Relaxed structures: I41/amd Sn(101) on I41md NbP(101)

4 cells of Sn(101) on 4 of NbP(101), with [10-1] along [010]; the film is strained by +1.7% and +0.3% in the plane and −0.6% along its normal. The learned potential PET-MAD placed the film on the substrate, for up to three pairs of terminations. DFT then relaxed up to 6 Å on each side of the interface, with the rest of the substrate held and the rest of the film rigid, and the same atoms of each slab alone.

The strained slab of I41/amd Sn(101) alone (Sn40), relaxed in r2SCAN+rVV10:
40
Lattice="-6.6686 0 0 0 -11.8763 0 0 0 25.6" pbc="T T F"
Sn -0.959 -10.724 7.311
Sn -4.293 -7.754 7.311
Sn -0.959 -4.786 7.311
Sn -4.293 -1.816 7.311
Sn -4.684 -10.724 7.499
Sn -1.349 -7.754 7.498
Sn -4.683 -4.785 7.498
Sn -1.349 -1.817 7.498
Sn -2.726 -10.72 9.808
Sn -6.061 -7.75 9.808
Sn -2.726 -4.782 9.807
Sn -6.06 -1.812 9.807
Sn -6.315 -10.72 10.205
Sn -2.981 -7.75 10.205
Sn -6.315 -4.782 10.204
Sn -2.981 -1.812 10.205
Sn -4.247 -10.714 12.468
Sn -0.913 -7.745 12.468
Sn -4.247 -4.776 12.468
Sn -0.913 -1.807 12.468
Sn -1.28 -10.715 13.117
Sn -4.614 -7.746 13.117
Sn -1.28 -4.777 13.117
Sn -4.614 -1.808 13.117
Sn -5.847 -10.717 15.412
Sn -2.513 -7.748 15.412
Sn -5.847 -4.779 15.412
Sn -2.513 -1.81 15.412
Sn -2.803 -10.716 15.815
Sn -6.138 -7.747 15.815
Sn -2.803 -4.778 15.815
Sn -6.138 -1.809 15.815
Sn -0.781 -10.713 18.093
Sn -4.115 -7.744 18.093
Sn -0.781 -4.775 18.093
Sn -4.115 -1.806 18.093
Sn -4.484 -10.712 18.393
Sn -1.15 -7.743 18.393
Sn -4.484 -4.774 18.393
Sn -1.15 -1.804 18.393

The interface (Nb32P32Sn40), relaxed in r2SCAN+rVV10:
104
Lattice="-6.6686 0 0 0 -11.8763 0 0 0 38.4" pbc="T T F"
Nb -3.335 -6.092 6.78
Nb 0 -6.092 6.78
Nb -5.002 -0.154 6.78
Nb -1.668 -0.154 6.78
Nb -6.666 -9.603 7.469
Nb -3.331 -9.603 7.469
Nb -4.998 -3.665 7.469
Nb -1.664 -3.665 7.469
P -5 -7.694 7.735
P -1.666 -7.694 7.735
P -6.667 -1.756 7.735
P -3.333 -1.756 7.735
P -5.001 -10.839 8.827
P -1.666 -10.839 8.827
P -6.668 -4.901 8.827
P -3.333 -4.901 8.827
Nb -6.667 -7.252 9.73
Nb -3.333 -7.252 9.73
Nb -5 -1.314 9.73
Nb -1.666 -1.314 9.73
Nb -6.667 -10.429 10.628
Nb -3.333 -10.429 10.628
Nb -5 -4.49 10.628
Nb -1.665 -4.49 10.628
P -5.002 -8.581 11.104
P -1.668 -8.581 11.104
P -3.335 -2.643 11.104
P 0 -2.643 11.104
P -5.002 -11.846 11.915
P -1.667 -11.846 11.915
P -3.334 -5.908 11.915
P 0 -5.908 11.915
Nb -3.334 -8.206 12.979
Nb 0 -8.206 12.979
Nb -5.002 -2.268 12.979
Nb -1.667 -2.268 12.979
Nb -3.334 -11.417 13.793
Nb 0 -11.414 13.791
Nb -5 -5.467 13.786
Nb -1.667 -5.466 13.785
P -4.995 -9.581 14.301
P -1.669 -9.584 14.298
P -3.334 -3.634 14.322
P -0.003 -3.635 14.319
P -6.668 -6.845 15.088
P -3.332 -6.845 15.091
P -5.006 -0.899 15.119
P -1.668 -0.9 15.122
Nb -3.324 -9.133 16.181
Nb -0.003 -9.143 16.161
Nb -5.01 -3.19 16.202
Nb -1.669 -3.19 16.211
Nb -4.995 -6.357 16.935
Nb -1.664 -6.352 16.936
Nb -3.344 -0.4 16.987
Nb -0.009 -0.408 16.992
P -4.997 -10.45 17.543
P -1.655 -10.45 17.583
P -6.666 -4.534 17.573
P -3.345 -4.534 17.554
P -6.662 -7.753 18.13
P -3.305 -7.738 18.182
P -5.017 -1.854 18.24
P -1.709 -1.84 18.261
Sn -4.618 -10.477 20.172
Sn -3.27 -4.553 20.217
Sn -1.295 -10.429 20.252
Sn -0.27 -4.568 20.262
Sn -0.051 -1.436 20.275
Sn -3.417 -1.495 20.353
Sn -0.026 -7.561 20.628
Sn -3.746 -7.488 20.685
Sn -5.233 -4.558 22.919
Sn -1.921 -7.595 23.035
Sn -1.777 -1.672 23.121
Sn -5.007 -10.517 23.215
Sn -2.056 -10.566 23.384
Sn -2.251 -4.625 23.536
Sn -5.485 -1.607 23.507
Sn -5.595 -7.53 23.677
Sn -0.092 -10.542 25.702
Sn -3.426 -7.573 25.702
Sn -0.092 -4.604 25.702
Sn -3.426 -1.635 25.702
Sn -3.793 -10.543 26.351
Sn -0.459 -7.574 26.351
Sn -3.793 -4.604 26.351
Sn -0.459 -1.635 26.351
Sn -1.692 -10.545 28.645
Sn -5.026 -7.575 28.645
Sn -1.692 -4.606 28.645
Sn -5.026 -1.637 28.645
Sn -5.317 -10.544 29.049
Sn -1.982 -7.575 29.049
Sn -5.317 -4.606 29.049
Sn -1.982 -1.637 29.049
Sn -3.294 -10.54 31.326
Sn -6.628 -7.571 31.326
Sn -3.294 -4.602 31.326
Sn -6.628 -1.633 31.326
Sn -0.329 -10.539 31.626
Sn -3.663 -7.57 31.626
Sn -0.329 -4.601 31.626
Sn -3.663 -1.632 31.626
